Relaxed structures from a DFT study of RuO4 adsorbed on Ru(0001)

They can include metastable forms and reference structures, such as a clean host or a free molecule. Learned potentials proposed many of the starting structures, and made any amorphous part.

A slab (O4Ru65), relaxed in rev-vdW-DF2 with the first 32 atoms held:
69
Lattice="10.8425 0 0 -5.4212 9.3898 0 0 0 22.5" pbc="T T F"
Ru 0 1.565 6
Ru 2.711 1.565 6
Ru 5.421 1.565 6
Ru 8.132 1.565 6
Ru -1.355 3.912 6
Ru 1.355 3.912 6
Ru 4.066 3.912 6
Ru 6.777 3.912 6
Ru -2.711 6.26 6
Ru 0 6.26 6
Ru 2.711 6.26 6
Ru 5.421 6.26 6
Ru -4.066 8.607 6
Ru -1.355 8.607 6
Ru 1.355 8.607 6
Ru 4.066 8.607 6
Ru 1.355 0.783 8.138
Ru 4.066 0.783 8.138
Ru 6.777 0.783 8.138
Ru 9.487 0.783 8.138
Ru 0 3.13 8.138
Ru 2.711 3.13 8.138
Ru 5.421 3.13 8.138
Ru 8.132 3.13 8.138
Ru -1.355 5.477 8.138
Ru 1.355 5.477 8.138
Ru 4.066 5.477 8.138
Ru 6.777 5.477 8.138
Ru -2.711 7.825 8.138
Ru 0 7.825 8.138
Ru 2.711 7.825 8.138
Ru 5.421 7.825 8.138
Ru -0.009 1.554 10.295
Ru 2.71 1.558 10.277
Ru 5.428 1.556 10.277
Ru 8.152 1.554 10.251
Ru -1.353 3.911 10.279
Ru 1.354 3.906 10.273
Ru 4.056 3.903 10.278
Ru 6.785 3.908 10.271
Ru -2.703 6.258 10.273
Ru 0.005 6.26 10.258
Ru 2.713 6.261 10.278
Ru 5.426 6.256 10.271
Ru -4.063 8.602 10.282
Ru -1.346 8.603 10.258
Ru 1.363 8.608 10.283
Ru 4.07 8.623 10.254
Ru 4.121 0.775 12.321
Ru 2.73 3.142 12.327
Ru 5.388 3.143 12.316
Ru 4.064 5.435 12.316
Ru -1.386 5.486 12.321
Ru 1.377 5.524 12.322
Ru 6.785 5.479 12.317
Ru -2.719 7.788 12.32
Ru 0.04 7.842 12.329
Ru 1.489 0.724 12.406
Ru 6.701 0.769 12.39
Ru 8.101 3.208 12.372
Ru 0.019 3.274 12.41
Ru 2.662 7.763 12.388
Ru 5.477 7.752 12.374
Ru 9.5 0.788 12.498
O 7.989 1.646 13.593
O 4.074 8.433 13.592
Ru 0.31 1.738 14.343
O 1.615 0.486 14.412
O -0.141 3.488 14.417

A slab (O4Ru65), relaxed in rev-vdW-DF2 with the first 32 atoms held:
69
Lattice="10.8425 0 0 -5.4212 9.3898 0 0 0 22.5" pbc="T T F"
Ru 0 1.565 6
Ru 2.711 1.565 6
Ru 5.421 1.565 6
Ru 8.132 1.565 6
Ru -1.355 3.912 6
Ru 1.355 3.912 6
Ru 4.066 3.912 6
Ru 6.777 3.912 6
Ru -2.711 6.26 6
Ru 0 6.26 6
Ru 2.711 6.26 6
Ru 5.421 6.26 6
Ru -4.066 8.607 6
Ru -1.355 8.607 6
Ru 1.355 8.607 6
Ru 4.066 8.607 6
Ru 1.355 0.783 8.138
Ru 4.066 0.783 8.138
Ru 6.777 0.783 8.138
Ru 9.487 0.783 8.138
Ru 0 3.13 8.138
Ru 2.711 3.13 8.138
Ru 5.421 3.13 8.138
Ru 8.132 3.13 8.138
Ru -1.355 5.477 8.138
Ru 1.355 5.477 8.138
Ru 4.066 5.477 8.138
Ru 6.777 5.477 8.138
Ru -2.711 7.825 8.138
Ru 0 7.825 8.138
Ru 2.711 7.825 8.138
Ru 5.421 7.825 8.138
Ru 6.793 3.916 10.245
Ru 0.002 1.553 10.262
Ru 2.72 1.557 10.281
Ru 5.408 1.57 10.281
Ru 8.139 1.564 10.262
Ru -1.354 3.911 10.254
Ru 1.345 3.916 10.251
Ru 4.072 3.91 10.254
Ru 2.733 6.245 10.277
Ru -2.706 6.261 10.272
Ru -0.002 6.259 10.277
Ru 5.408 6.256 10.276
Ru -4.059 8.597 10.254
Ru -1.351 8.625 10.28
Ru 1.361 8.602 10.268
Ru 4.08 8.599 10.272
Ru 6.801 0.718 12.318
Ru 9.447 0.75 12.326
Ru 8.181 3.146 12.306
Ru -1.366 5.469 12.319
Ru 1.328 5.538 12.32
Ru 6.798 5.508 12.316
Ru -2.72 7.811 12.316
Ru 0.008 7.827 12.323
Ru 2.718 7.822 12.326
Ru 5.429 7.84 12.33
Ru 1.286 0.795 12.381
Ru 0.021 3.099 12.366
Ru 2.592 3.2 12.437
Ru 5.577 3.15 12.378
Ru 4.032 5.417 12.396
Ru 4.089 0.698 12.514
O 1.269 2.274 13.745
O 3.264 4.333 14.069
O 5.954 2.953 14.308
Ru 4.159 2.624 14.416
O 3.749 0.851 14.468

A slab (O4Ru65), relaxed in rev-vdW-DF2 with the first 32 atoms held:
69
Lattice="10.8425 0 0 -5.4212 9.3898 0 0 0 22.5" pbc="T T F"
Ru 0 1.565 6
Ru 2.711 1.565 6
Ru 5.421 1.565 6
Ru 8.132 1.565 6
Ru -1.355 3.912 6
Ru 1.355 3.912 6
Ru 4.066 3.912 6
Ru 6.777 3.912 6
Ru -2.711 6.26 6
Ru 0 6.26 6
Ru 2.711 6.26 6
Ru 5.421 6.26 6
Ru -4.066 8.607 6
Ru -1.355 8.607 6
Ru 1.355 8.607 6
Ru 4.066 8.607 6
Ru 1.355 0.783 8.138
Ru 4.066 0.783 8.138
Ru 6.777 0.783 8.138
Ru 9.487 0.783 8.138
Ru 0 3.13 8.138
Ru 2.711 3.13 8.138
Ru 5.421 3.13 8.138
Ru 8.132 3.13 8.138
Ru -1.355 5.477 8.138
Ru 1.355 5.477 8.138
Ru 4.066 5.477 8.138
Ru 6.777 5.477 8.138
Ru -2.711 7.825 8.138
Ru 0 7.825 8.138
Ru 2.711 7.825 8.138
Ru 5.421 7.825 8.138
Ru -0.006 1.557 10.266
Ru 2.72 1.568 10.26
Ru 5.427 1.569 10.285
Ru 8.144 1.571 10.251
Ru -1.368 3.916 10.271
Ru 1.382 3.916 10.272
Ru 4.075 3.916 10.272
Ru 6.786 3.914 10.268
Ru -2.707 6.264 10.28
Ru 0.005 6.256 10.261
Ru 2.721 6.26 10.281
Ru 5.429 6.253 10.273
Ru -4.075 8.591 10.259
Ru -1.354 8.612 10.267
Ru 1.37 8.61 10.269
Ru 4.078 8.6 10.254
Ru 4.095 0.776 12.322
Ru 6.768 0.754 12.32
Ru 5.436 3.141 12.327
Ru 0.016 3.362 12.336
Ru -1.391 5.527 12.333
Ru 1.401 5.513 12.331
Ru 4.065 5.458 12.327
Ru 6.788 5.489 12.329
Ru -2.704 7.833 12.324
Ru -0.003 7.829 12.312
Ru 2.686 7.818 12.326
Ru 1.465 0.755 12.384
Ru 2.721 3.117 12.415
Ru 8.153 3.087 12.403
Ru 5.433 7.89 12.403
Ru 9.38 0.702 12.484
O 2.036 1.827 13.969
O 8.815 1.952 13.989
O 4.955 9.102 13.996
Ru 0.01 1.762 14.201
O 0.084 3.683 14.239

A slab (O4Ru65), relaxed in rev-vdW-DF2 with the first 32 atoms held:
69
Lattice="10.8425 0 0 -5.4212 9.3898 0 0 0 22.5" pbc="T T F"
Ru 0 1.565 6
Ru 2.711 1.565 6
Ru 5.421 1.565 6
Ru 8.132 1.565 6
Ru -1.355 3.912 6
Ru 1.355 3.912 6
Ru 4.066 3.912 6
Ru 6.777 3.912 6
Ru -2.711 6.26 6
Ru 0 6.26 6
Ru 2.711 6.26 6
Ru 5.421 6.26 6
Ru -4.066 8.607 6
Ru -1.355 8.607 6
Ru 1.355 8.607 6
Ru 4.066 8.607 6
Ru 1.355 0.783 8.138
Ru 4.066 0.783 8.138
Ru 6.777 0.783 8.138
Ru 9.487 0.783 8.138
Ru 0 3.13 8.138
Ru 2.711 3.13 8.138
Ru 5.421 3.13 8.138
Ru 8.132 3.13 8.138
Ru -1.355 5.477 8.138
Ru 1.355 5.477 8.138
Ru 4.066 5.477 8.138
Ru 6.777 5.477 8.138
Ru -2.711 7.825 8.138
Ru 0 7.825 8.138
Ru 2.711 7.825 8.138
Ru 5.421 7.825 8.138
Ru 2.717 1.548 10.25
Ru 1.325 3.93 10.229
Ru 4.084 3.915 10.25
Ru 0.011 1.554 10.27
Ru 5.412 1.571 10.302
Ru 8.136 1.565 10.268
Ru -1.35 3.907 10.287
Ru 6.775 3.902 10.278
Ru -2.701 6.255 10.279
Ru 0.008 6.258 10.287
Ru 2.726 6.255 10.27
Ru 5.43 6.26 10.254
Ru -4.062 8.6 10.254
Ru -1.347 8.614 10.278
Ru 1.357 8.603 10.268
Ru 4.084 8.597 10.274
Ru 6.826 0.753 12.327
Ru 9.459 0.762 12.326
Ru 8.159 3.125 12.329
Ru 2.584 3.203 12.333
Ru -1.37 5.486 12.33
Ru 6.795 5.499 12.321
Ru -2.72 7.798 12.321
Ru 0.018 7.805 12.329
Ru 5.43 7.82 12.323
Ru 2.714 7.859 12.326
Ru 1.338 0.814 12.363
Ru 0.006 3.077 12.368
Ru 1.404 5.499 12.367
Ru 4.03 5.477 12.363
Ru 4.084 0.671 12.464
Ru 5.527 3.171 12.464
O 1.492 2.216 13.814
O 2.896 4.639 13.815
O 4.03 0.702 14.417
Ru 3.78 2.515 14.376
O 5.477 3.199 14.417

A slab (O4Ru65), relaxed in rev-vdW-DF2 with the first 32 atoms held:
69
Lattice="10.8425 0 0 -5.4212 9.3898 0 0 0 22.5" pbc="T T F"
Ru 0 1.565 6
Ru 2.711 1.565 6
Ru 5.421 1.565 6
Ru 8.132 1.565 6
Ru -1.355 3.912 6
Ru 1.355 3.912 6
Ru 4.066 3.912 6
Ru 6.777 3.912 6
Ru -2.711 6.26 6
Ru 0 6.26 6
Ru 2.711 6.26 6
Ru 5.421 6.26 6
Ru -4.066 8.607 6
Ru -1.355 8.607 6
Ru 1.355 8.607 6
Ru 4.066 8.607 6
Ru 1.355 0.783 8.138
Ru 4.066 0.783 8.138
Ru 6.777 0.783 8.138
Ru 9.487 0.783 8.138
Ru 0 3.13 8.138
Ru 2.711 3.13 8.138
Ru 5.421 3.13 8.138
Ru 8.132 3.13 8.138
Ru -1.355 5.477 8.138
Ru 1.355 5.477 8.138
Ru 4.066 5.477 8.138
Ru 6.777 5.477 8.138
Ru -2.711 7.825 8.138
Ru 0 7.825 8.138
Ru 2.711 7.825 8.138
Ru 5.421 7.825 8.138
Ru 6.802 3.917 10.238
Ru -1.347 8.572 10.234
Ru 8.118 1.549 10.281
Ru -0.002 1.57 10.265
Ru 2.707 1.575 10.274
Ru 5.442 1.565 10.256
Ru -1.343 3.907 10.277
Ru 1.383 3.896 10.284
Ru 4.06 3.905 10.277
Ru 0.002 6.249 10.277
Ru -2.711 6.255 10.251
Ru 2.713 6.258 10.275
Ru 5.427 6.26 10.263
Ru -4.073 8.604 10.265
Ru 1.351 8.627 10.283
Ru 4.07 8.617 10.272
Ru 3.976 0.692 12.312
Ru 9.493 0.786 12.334
Ru -0.008 3.13 12.326
Ru 8.177 3.153 12.323
Ru 5.483 3.281 12.324
Ru -1.372 5.48 12.317
Ru 1.355 5.483 12.332
Ru 4.027 5.537 12.331
Ru 6.814 5.513 12.307
Ru 0.025 7.767 12.325
Ru 2.71 7.844 12.328
Ru 5.365 7.806 12.331
Ru 1.321 0.71 12.393
Ru -2.7 7.869 12.364
Ru 6.705 0.757 12.465
Ru 2.685 3.155 12.544
O -2.74 9.358 13.737
O 5.53 3.73 14.221
O 5.891 0.856 14.3
Ru 4.542 2.165 14.355
O 2.765 2.683 14.46
